Relaxed crystal structures

KNaTe (Pnma), relaxed in r2SCAN:
{"group": "Pnma", "cell": {"a": 8.577, "b": 5.133, "c": 9.26}, "sites": [["K", "4c", 0.0121, 0.25, 0.1877], ["Na", "4c", 0.1465, 0.25, 0.5743], ["Te", "4c", 0.2776, 0.25, 0.8943]]}
